Relaxed structures: amorphous Sr0.6Y0.4O1.2 on GaN

The learned potential PET-MAD made the insulator by melting and quenching. DFT then relaxed each cell, the stacks only partly.

A periodic stack with two interfaces, and hydrogen caps where the channel is cut (Ga120H18N120O63Sr27Y18), relaxed in r2SCAN:
366
Lattice="9.5674 5.5237 0 -9.5674 5.5237 0 0 0 48.9382" pbc="T T T"
Ga 0.011 5.558 0.22
Ga -6.378 5.53 0.359
Ga 6.365 5.546 0.373
N -3.112 1.895 0.623
N 0.015 1.885 0.639
N -4.788 4.555 0.642
N 1.589 4.564 0.599
N -8.047 4.689 0.623
N -1.648 4.706 0.609
N -6.298 7.404 0.632
N -3.176 7.413 0.628
N 0.115 7.412 0.617
N 3.215 7.444 0.633
N -1.597 10.123 0.648
N 4.711 4.704 0.67
Ga 0.003 1.845 2.558
Ga -3.18 1.874 2.597
Ga 3.2 1.869 2.6
Ga -4.764 4.582 2.601
Ga -1.613 4.614 2.578
Ga 1.604 4.589 2.576
Ga 4.754 4.606 2.616
Ga -3.189 7.368 2.554
Ga 0.021 7.383 2.581
Ga 3.191 7.38 2.551
Ga -1.575 10.115 2.608
Ga 1.562 10.123 2.59
N 0 0 3.237
N -4.784 2.762 3.237
N -1.595 2.762 3.237
N 1.595 2.762 3.237
N 4.784 2.762 3.237
N -6.378 5.524 3.237
N -3.189 5.524 3.237
N 0 5.524 3.237
N 3.189 5.524 3.237
N 6.378 5.524 3.237
N -1.595 8.286 3.237
N 1.595 8.286 3.237
Ga 0 0 5.194
Ga -4.784 2.762 5.194
Ga -1.595 2.762 5.194
Ga 1.595 2.762 5.194
Ga 4.784 2.762 5.194
Ga -6.378 5.524 5.194
Ga -3.189 5.524 5.194
Ga 0 5.524 5.194
Ga 3.189 5.524 5.194
Ga 6.378 5.524 5.194
Ga -1.595 8.286 5.194
Ga 1.595 8.286 5.194
N -3.189 1.841 5.835
N 0 1.841 5.835
N 3.189 1.841 5.835
N -7.973 4.603 5.835
N -4.784 4.603 5.835
N -1.595 4.603 5.835
N 1.595 4.603 5.835
N 4.784 4.603 5.835
N 7.973 4.603 5.835
N -3.189 7.365 5.835
N 0 7.365 5.835
N 3.189 7.365 5.835
Ga -3.189 1.841 7.792
Ga 0 1.841 7.792
Ga 3.189 1.841 7.792
Ga -7.973 4.603 7.792
Ga -4.784 4.603 7.792
Ga -1.595 4.603 7.792
Ga 1.595 4.603 7.792
Ga 4.784 4.603 7.792
Ga 7.973 4.603 7.792
Ga -3.189 7.365 7.792
Ga 0 7.365 7.792
Ga 3.189 7.365 7.792
N 0 0 8.432
N -4.784 2.762 8.432
N -1.595 2.762 8.432
N 1.595 2.762 8.432
N 4.784 2.762 8.432
N -6.378 5.524 8.432
N -3.189 5.524 8.432
N 0 5.524 8.432
N 3.189 5.524 8.432
N 6.378 5.524 8.432
N -1.595 8.286 8.432
N 1.595 8.286 8.432
Ga 0 0 10.389
Ga -4.784 2.762 10.389
Ga -1.595 2.762 10.389
Ga 1.595 2.762 10.389
Ga 4.784 2.762 10.389
Ga -6.378 5.524 10.389
Ga -3.189 5.524 10.389
Ga 0 5.524 10.389
Ga 3.189 5.524 10.389
Ga 6.378 5.524 10.389
Ga -1.595 8.286 10.389
Ga 1.595 8.286 10.389
N -3.189 1.841 11.029
N 0 1.841 11.029
N 3.189 1.841 11.029
N -7.973 4.603 11.029
N -4.784 4.603 11.029
N -1.595 4.603 11.029
N 1.595 4.603 11.029
N 4.784 4.603 11.029
N 7.973 4.603 11.029
N -3.189 7.365 11.029
N 0 7.365 11.029
N 3.189 7.365 11.029
H -3.189 1.841 12.049
H 0 1.841 12.049
H 3.189 1.841 12.049
H -7.973 4.603 12.049
H -1.595 4.603 12.049
H 4.784 4.603 12.049
H -3.189 7.365 12.049
H 0 7.365 12.049
H 3.189 7.365 12.049
H -3.189 1.841 16.009
H 0 1.841 16.009
H 3.189 1.841 16.009
H -7.973 4.603 16.009
H -1.595 4.603 16.009
H 4.784 4.603 16.009
H -3.189 7.365 16.009
H 0 7.365 16.009
H 3.189 7.365 16.009
N -3.189 1.841 17.029
N 0 1.841 17.029
N 3.189 1.841 17.029
N -7.973 4.603 17.029
N -4.784 4.603 17.029
N -1.595 4.603 17.029
N 1.595 4.603 17.029
N 4.784 4.603 17.029
N 7.973 4.603 17.029
N -3.189 7.365 17.029
N 0 7.365 17.029
N 3.189 7.365 17.029
Ga 0 0 17.669
Ga -4.784 2.762 17.669
Ga -1.595 2.762 17.669
Ga 1.595 2.762 17.669
Ga 4.784 2.762 17.669
Ga -6.378 5.524 17.669
Ga -3.189 5.524 17.669
Ga 0 5.524 17.669
Ga 3.189 5.524 17.669
Ga 6.378 5.524 17.669
Ga -1.595 8.286 17.669
Ga 1.595 8.286 17.669
N 0 0 19.626
N -4.784 2.762 19.626
N -1.595 2.762 19.626
N 1.595 2.762 19.626
N 4.784 2.762 19.626
N -6.378 5.524 19.626
N -3.189 5.524 19.626
N 0 5.524 19.626
N 3.189 5.524 19.626
N 6.378 5.524 19.626
N -1.595 8.286 19.626
N 1.595 8.286 19.626
Ga -3.189 1.841 20.266
Ga 0 1.841 20.266
Ga 3.189 1.841 20.266
Ga -7.973 4.603 20.266
Ga -4.784 4.603 20.266
Ga -1.595 4.603 20.266
Ga 1.595 4.603 20.266
Ga 4.784 4.603 20.266
Ga 7.973 4.603 20.266
Ga -3.189 7.365 20.266
Ga 0 7.365 20.266
Ga 3.189 7.365 20.266
N -3.189 1.841 22.223
N 0 1.841 22.223
N 3.189 1.841 22.223
N -7.973 4.603 22.223
N -4.784 4.603 22.223
N -1.595 4.603 22.223
N 1.595 4.603 22.223
N 4.784 4.603 22.223
N 7.973 4.603 22.223
N -3.189 7.365 22.223
N 0 7.365 22.223
N 3.189 7.365 22.223
Ga 0 0 22.863
Ga -4.784 2.762 22.863
Ga -1.595 2.762 22.863
Ga 1.595 2.762 22.863
Ga 4.784 2.762 22.863
Ga -6.378 5.524 22.863
Ga -3.189 5.524 22.863
Ga 0 5.524 22.863
Ga 3.189 5.524 22.863
Ga 6.378 5.524 22.863
Ga -1.595 8.286 22.863
Ga 1.595 8.286 22.863
N 0 0 24.82
N -4.784 2.762 24.82
N -1.595 2.762 24.82
N 1.595 2.762 24.82
N 4.784 2.762 24.82
N -6.378 5.524 24.82
N -3.189 5.524 24.82
N 0 5.524 24.82
N 3.189 5.524 24.82
N 6.378 5.524 24.82
N -1.595 8.286 24.82
N 1.595 8.286 24.82
Ga -3.143 1.826 25.405
Ga -4.774 4.646 25.377
Ga 3.123 7.328 25.447
Ga -0.01 1.835 25.498
Ga 3.186 1.84 25.46
Ga -1.579 4.604 25.486
Ga 1.592 4.579 25.537
Ga 4.785 4.594 25.5
Ga -3.194 7.364 25.466
Ga -0.02 7.358 25.538
Ga -1.596 10.121 25.472
Ga 1.581 10.133 25.499
N -4.74 4.585 27.308
N -0.087 1.8 27.44
N -3.184 1.871 27.351
N -1.536 4.61 27.412
N 7.911 4.582 27.391
N -6.387 7.276 27.38
N -3.24 7.302 27.385
Ga 4.728 8.253 27.45
N 1.621 4.488 27.513
N 4.792 4.56 27.452
N 3.1 7.317 27.506
N -0.056 7.352 27.528
N 1.558 10.141 27.459
Ga -6.33 5.444 28.012
Ga -3.132 5.483 28.045
Ga 1.569 2.559 28.12
Ga 9.452 5.494 28.134
Ga 6.373 5.564 28.057
Ga -4.824 8.201 28.055
Ga -1.732 8.286 28.113
Ga -1.599 2.813 28.151
Ga 3.209 5.41 28.216
Ga 0.048 5.469 28.195
Ga 1.489 8.341 28.191
O 1.564 1.818 29.828
O -5.973 4.935 29.783
O 6.203 6.021 29.819
O -3.133 5.324 29.869
O -5.065 8.059 29.887
O -2.299 8.463 29.857
O -0.358 10.764 29.945
O -1.811 3.013 29.956
O 0.257 5.362 30.023
O 1.335 8.6 30.035
O 3.373 5.33 30.053
Sr -4.227 2.776 30.368
Y -7.89 5.329 30.814
Y 5.446 4.271 30.87
Y -4.691 6.229 31.019
Sr 1.998 3.504 31.319
Sr 1.909 6.773 31.283
Y -0.821 8.819 31.35
Y -1.406 4.96 31.431
Sr -1.547 1.26 31.453
O 7.119 4.426 32.341
O -6.471 5.94 32.51
O -0.308 6.817 32.472
O 5.655 7.562 32.484
O 4.091 3.769 32.618
O 0.487 10.16 32.587
O -0.404 3.409 32.696
O -3.343 5.609 32.685
O 2.518 7.35 33.655
Sr 4.522 5.864 33.855
Sr -5.007 7.352 33.959
Sr -3.614 3.626 34.206
Y -7.52 4.404 34.185
Sr 8.254 5.143 34.327
Y 0.707 6.63 34.447
Sr 0.079 2.694 35.022
O -2.237 1.758 35.427
O -5.698 4.432 35.424
O -8.567 5.887 35.49
O 0.639 8.521 35.452
O 1.307 4.786 35.589
O 4.206 2.635 36.182
O 4.383 5.853 36.247
O -2.275 9.718 36.217
Sr 3.256 7.925 36.888
Y 2.917 4.4 37.068
Sr -6.49 6.172 37.064
Y 6.437 6.244 37.204
Y -0.195 9.619 37.215
Y -3.437 8.229 37.342
O 1.78 9.532 38.341
O 5.197 7.684 38.351
O 8.382 5.645 38.523
O -4.193 6.392 38.474
O -1.255 8.101 38.494
O 2.228 2.784 38.623
O 5.532 4.237 38.702
O 2.183 5.884 38.743
Sr -4.993 4.12 39.691
Y 1.156 7.804 39.873
Sr 0.927 0.546 39.967
Sr -2.071 6.104 39.967
Sr 4.359 6.201 40.148
Sr -5.271 7.859 40.135
Y -2.11 9.804 40.068
Y 1.411 4.2 40.241
O 2.989 8.135 40.836
O 0.015 9.42 41.002
O -3.192 4.338 41.182
O 0.24 6.004 41.191
O 0.466 2.515 41.33
O 6.47 5.724 41.334
O -3.02 7.981 41.257
O 3.116 4.016 41.486
O -6.47 6.076 41.459
Sr -1.984 2.291 42.103
Sr -1.166 8.226 42.821
Sr 2.328 9.469 42.77
Y 2.165 2.107 42.945
Sr -4.138 5.762 42.881
Sr 5.245 4.341 43.022
Y 0.327 5.585 43.5
O -1.764 5.97 43.935
O -5.45 7.645 44.111
O 1.159 7.552 44.108
O 1.097 3.683 44.282
O -8.21 6.088 44.35
O -2.276 9.472 44.443
O -1.853 2.033 44.501
O -5.444 4.009 44.476
O 4.388 5.862 44.701
Y 0.033 2.058 45.646
Sr -3.042 3.857 45.638
Y 3.332 7.532 45.644
Sr 0.085 9.368 45.715
Sr 3.149 3.999 45.801
Sr 6.566 5.835 45.824
Sr -3.058 7.57 45.766
Sr -6.29 5.817 45.913
O 9.028 5.786 47.036
O 5.096 7.856 47.024
O 1.856 2.275 47.068
O -1.224 3.221 47.106
O 5.066 3.39 47.135
O -3.884 5.662 47.092
O 2.638 5.939 47.127
O -1.249 8.09 47.144
O 2.123 8.979 47.063
Ga -0.09 0.098 48.806
Ga 1.625 2.698 48.826
Ga -1.513 2.857 48.844
Ga 4.853 2.875 48.848
Ga -3.294 5.603 48.818
Ga 3.11 5.64 48.848
Ga 4.824 8.243 48.795
Ga 1.698 8.392 48.765
Ga -1.544 8.269 48.887

A periodic stack with two interfaces, and hydrogen caps where the channel is cut (Ga120H18N120O63Sr27Y18), relaxed in r2SCAN:
366
Lattice="9.5674 5.5237 0 -9.5674 5.5237 0 0 0 48.8743" pbc="T T T"
Ga 3.21 5.512 0.298
N -1.677 4.591 0.549
Ga 0.001 11.04 0.478
N -3.123 1.831 0.624
N 1.585 4.564 0.551
N -6.308 7.312 0.621
N 0.06 7.326 0.613
N 3.277 7.365 0.641
N 1.603 10.079 0.641
N 0.068 1.856 0.673
N -4.828 4.584 0.659
N 4.802 4.604 0.691
N -3.127 7.432 0.665
N -1.595 10.115 0.706
Ga -1.618 4.602 2.521
Ga -3.18 1.847 2.555
Ga 0.003 1.878 2.626
Ga -7.939 4.584 2.618
Ga -4.788 4.603 2.575
Ga 1.573 4.591 2.574
Ga 4.798 4.592 2.625
Ga -6.364 7.353 2.553
Ga -3.182 7.372 2.581
Ga 0.006 7.357 2.555
Ga 3.208 7.383 2.601
Ga -1.622 10.108 2.646
N 0 0 3.237
N -4.784 2.762 3.237
N -1.595 2.762 3.237
N 1.595 2.762 3.237
N 4.784 2.762 3.237
N -6.378 5.524 3.237
N -3.189 5.524 3.237
N 0 5.524 3.237
N 3.189 5.524 3.237
N 6.378 5.524 3.237
N -1.595 8.286 3.237
N 1.595 8.286 3.237
Ga 0 0 5.194
Ga -4.784 2.762 5.194
Ga -1.595 2.762 5.194
Ga 1.595 2.762 5.194
Ga 4.784 2.762 5.194
Ga -6.378 5.524 5.194
Ga -3.189 5.524 5.194
Ga 0 5.524 5.194
Ga 3.189 5.524 5.194
Ga 6.378 5.524 5.194
Ga -1.595 8.286 5.194
Ga 1.595 8.286 5.194
N -3.189 1.841 5.834
N 0 1.841 5.834
N 3.189 1.841 5.834
N -7.973 4.603 5.834
N -4.784 4.603 5.834
N -1.595 4.603 5.834
N 1.595 4.603 5.834
N 4.784 4.603 5.834
N 7.973 4.603 5.834
N -3.189 7.365 5.834
N 0 7.365 5.834
N 3.189 7.365 5.834
Ga -3.189 1.841 7.791
Ga 0 1.841 7.791
Ga 3.189 1.841 7.791
Ga -7.973 4.603 7.791
Ga -4.784 4.603 7.791
Ga -1.595 4.603 7.791
Ga 1.595 4.603 7.791
Ga 4.784 4.603 7.791
Ga 7.973 4.603 7.791
Ga -3.189 7.365 7.791
Ga 0 7.365 7.791
Ga 3.189 7.365 7.791
N 0 0 8.432
N -4.784 2.762 8.432
N -1.595 2.762 8.432
N 1.595 2.762 8.432
N 4.784 2.762 8.432
N -6.378 5.524 8.432
N -3.189 5.524 8.432
N 0 5.524 8.432
N 3.189 5.524 8.432
N 6.378 5.524 8.432
N -1.595 8.286 8.432
N 1.595 8.286 8.432
Ga 0 0 10.389
Ga -4.784 2.762 10.389
Ga -1.595 2.762 10.389
Ga 1.595 2.762 10.389
Ga 4.784 2.762 10.389
Ga -6.378 5.524 10.389
Ga -3.189 5.524 10.389
Ga 0 5.524 10.389
Ga 3.189 5.524 10.389
Ga 6.378 5.524 10.389
Ga -1.595 8.286 10.389
Ga 1.595 8.286 10.389
N -3.189 1.841 11.029
N 0 1.841 11.029
N 3.189 1.841 11.029
N -7.973 4.603 11.029
N -4.784 4.603 11.029
N -1.595 4.603 11.029
N 1.595 4.603 11.029
N 4.784 4.603 11.029
N 7.973 4.603 11.029
N -3.189 7.365 11.029
N 0 7.365 11.029
N 3.189 7.365 11.029
H -3.189 1.841 12.049
H 0 1.841 12.049
H 3.189 1.841 12.049
H -7.973 4.603 12.049
H -1.595 4.603 12.049
H 4.784 4.603 12.049
H -3.189 7.365 12.049
H 0 7.365 12.049
H 3.189 7.365 12.049
H -3.189 1.841 16.009
H 0 1.841 16.009
H 3.189 1.841 16.009
H -7.973 4.603 16.009
H -1.595 4.603 16.009
H 4.784 4.603 16.009
H -3.189 7.365 16.009
H 0 7.365 16.009
H 3.189 7.365 16.009
N -3.189 1.841 17.029
N 0 1.841 17.029
N 3.189 1.841 17.029
N -7.973 4.603 17.029
N -4.784 4.603 17.029
N -1.595 4.603 17.029
N 1.595 4.603 17.029
N 4.784 4.603 17.029
N 7.973 4.603 17.029
N -3.189 7.365 17.029
N 0 7.365 17.029
N 3.189 7.365 17.029
Ga 0 0 17.669
Ga -4.784 2.762 17.669
Ga -1.595 2.762 17.669
Ga 1.595 2.762 17.669
Ga 4.784 2.762 17.669
Ga -6.378 5.524 17.669
Ga -3.189 5.524 17.669
Ga 0 5.524 17.669
Ga 3.189 5.524 17.669
Ga 6.378 5.524 17.669
Ga -1.595 8.286 17.669
Ga 1.595 8.286 17.669
N 0 0 19.626
N -4.784 2.762 19.626
N -1.595 2.762 19.626
N 1.595 2.762 19.626
N 4.784 2.762 19.626
N -6.378 5.524 19.626
N -3.189 5.524 19.626
N 0 5.524 19.626
N 3.189 5.524 19.626
N 6.378 5.524 19.626
N -1.595 8.286 19.626
N 1.595 8.286 19.626
Ga -3.189 1.841 20.266
Ga 0 1.841 20.266
Ga 3.189 1.841 20.266
Ga -7.973 4.603 20.266
Ga -4.784 4.603 20.266
Ga -1.595 4.603 20.266
Ga 1.595 4.603 20.266
Ga 4.784 4.603 20.266
Ga 7.973 4.603 20.266
Ga -3.189 7.365 20.266
Ga 0 7.365 20.266
Ga 3.189 7.365 20.266
N -3.189 1.841 22.223
N 0 1.841 22.223
N 3.189 1.841 22.223
N -7.973 4.603 22.223
N -4.784 4.603 22.223
N -1.595 4.603 22.223
N 1.595 4.603 22.223
N 4.784 4.603 22.223
N 7.973 4.603 22.223
N -3.189 7.365 22.223
N 0 7.365 22.223
N 3.189 7.365 22.223
Ga 0 0 22.863
Ga -4.784 2.762 22.863
Ga -1.595 2.762 22.863
Ga 1.595 2.762 22.863
Ga 4.784 2.762 22.863
Ga -6.378 5.524 22.863
Ga -3.189 5.524 22.863
Ga 0 5.524 22.863
Ga 3.189 5.524 22.863
Ga 6.378 5.524 22.863
Ga -1.595 8.286 22.863
Ga 1.595 8.286 22.863
N 0 0 24.82
N -4.784 2.762 24.82
N -1.595 2.762 24.82
N 1.595 2.762 24.82
N 4.784 2.762 24.82
N -6.378 5.524 24.82
N -3.189 5.524 24.82
N 0 5.524 24.82
N 3.189 5.524 24.82
N 6.378 5.524 24.82
N -1.595 8.286 24.82
N 1.595 8.286 24.82
Ga 0.025 1.849 25.381
Ga -7.943 4.591 25.444
Ga -1.584 4.63 25.41
Ga -3.209 7.39 25.437
Ga -1.622 10.107 25.424
Ga 3.183 1.845 25.474
Ga -4.8 4.582 25.455
Ga 1.603 4.608 25.526
Ga 4.782 4.618 25.528
Ga 6.33 7.35 25.456
Ga 0.005 7.365 25.501
Ga 3.186 7.372 25.569
N -0.029 1.834 27.358
N 3.117 1.862 27.374
N -7.942 4.645 27.402
N -4.795 4.576 27.396
N -1.624 4.62 27.441
N -0.019 7.345 27.432
N -3.287 7.394 27.374
N 6.307 7.393 27.419
N -1.612 10.07 27.361
N 1.575 4.606 27.48
N 4.821 4.686 27.475
N 3.167 7.434 27.562
Ga -1.639 2.74 27.655
Ga -0.03 11.007 27.671
Ga -3.258 5.57 27.783
Ga 4.667 2.811 28.104
Ga -6.338 5.579 28.098
Ga -1.644 8.231 28.077
Ga 1.57 2.759 28.151
Ga -0.011 5.534 28.168
Ga 3.198 5.545 28.211
Ga 6.461 5.575 28.181
Ga 1.525 8.348 28.185
Ga -4.799 2.821 28.317
O 4.214 3.016 29.815
O -5.918 5.665 29.824
O 7.146 5.828 29.841
O -1.96 7.934 29.806
O 1.144 2.577 29.918
O 0.963 8.817 29.855
O -0.268 5.424 29.99
O 3.024 5.628 30.006
O -4.464 3.032 30.121
Sr -2.106 3.048 31.032
Sr 6.069 3.777 31.058
Y -0.225 7.541 31.095
Sr 0.087 10.963 31.067
Y 2.938 1.812 31.222
Y 1.448 4.681 31.161
Y -5.092 4.774 31.751
Sr 3.971 6.849 31.895
O -7.29 5.452 32.165
O 1.366 6.535 32.248
O -1.078 1.494 32.423
O -4.815 7.27 32.414
O -1.223 9.034 32.437
O -2.988 4.702 32.549
O 1.834 3.153 32.733
O 5.375 5.097 33.028
O -5.478 3.278 33.276
Sr -2.817 6.914 33.645
Y 7.511 5.333 33.763
Sr 1.77 9.302 33.925
Sr 3.881 3.49 34.133
Y 0.107 2.112 34.188
O 0.071 10.998 34.575
Sr -3.544 3.536 34.77
O -2.077 1.721 34.983
O -4.543 7.586 35.606
O 0.492 3.701 35.688
O 7.239 4.351 35.789
O -1.826 6.421 35.77
O 1.192 7.772 35.953
Y 0.15 5.853 36.309
O -7.452 4.792 36.382
Y -0.037 9.966 36.588
O 5.157 7.853 36.758
Y 6.673 6.254 36.863
Y -2.855 7.956 36.887
Y 3.083 8.42 37.105
Sr -6.092 6.588 37.236
O -0.872 0.677 37.793
Sr 0.298 2.853 38.015
O -0.2 5.267 38.344
O -1.017 8.712 38.285
O 2.611 2.987 38.56
O -5.921 4.455 38.688
O 5.822 5.284 38.682
O -3.89 7.007 38.725
O 2.636 7.199 38.806
Sr -1.499 6.815 39.742
Sr 4.626 3.447 39.763
Sr 1.717 5.203 39.823
Sr 4.81 7.171 39.809
Sr 7.892 5.073 39.859
Sr 1.652 9.04 40.017
Y -4.829 5.495 40.193
O -2.977 5.474 41.443
O 6.782 6.922 41.434
O 0.658 3.609 41.517
O -5.903 3.779 41.522
O 0.658 7.215 41.488
O 3.625 5.493 41.555
O -2.817 8.791 41.581
O 0.623 10.673 41.641
O -5.676 6.901 41.658
Sr -0.511 1.742 42.433
Sr -0.59 5.279 42.637
Sr -3.73 3.406 42.724
Sr 2.649 3.427 42.825
Y -6.995 5.312 42.879
Sr 5.737 5.265 42.855
Y 2.559 7.052 42.903
Y -3.688 7.164 42.879
Sr -0.611 9.002 42.917
O 1.459 5.553 44.035
O -1.62 3.433 44.059
O 4.444 7.453 44.129
O 1.762 9.004 44.11
O 1.697 1.445 44.208
O -1.9 7.063 44.227
O 4.874 3.025 44.258
O 7.706 5.06 44.45
O -5.094 5.301 44.353
Sr 0.529 3.652 45.582
Sr 6.637 7.148 45.613
Sr 0.312 7.28 45.669
Y 3.515 9.004 45.69
Sr -2.521 5.058 45.767
Y -5.757 7.052 45.919
Y -2.982 9.129 45.852
Sr 0.493 0.295 46.04
O -6.751 5.29 46.942
O 1.864 2.337 46.988
O -1.147 2.425 46.977
O -4.375 3.001 47.004
O -0.292 5.409 46.962
O 2.022 8.086 47.041
O -1.278 8.513 47.046
O 4.75 3.129 47.059
O 6.467 5.376 47.085
O -3.979 6.098 47.185
Ga -1.535 2.721 48.735
Ga 1.693 2.678 48.769
Ga -4.673 2.787 48.798
Ga -6.377 5.474 48.761
Ga -0.071 5.498 48.764
Ga -3.328 5.619 48.842
Ga 1.661 8.228 48.805
Ga -4.732 8.294 48.83
Ga -1.515 8.29 48.837
Ga 6.39 5.519 48.864
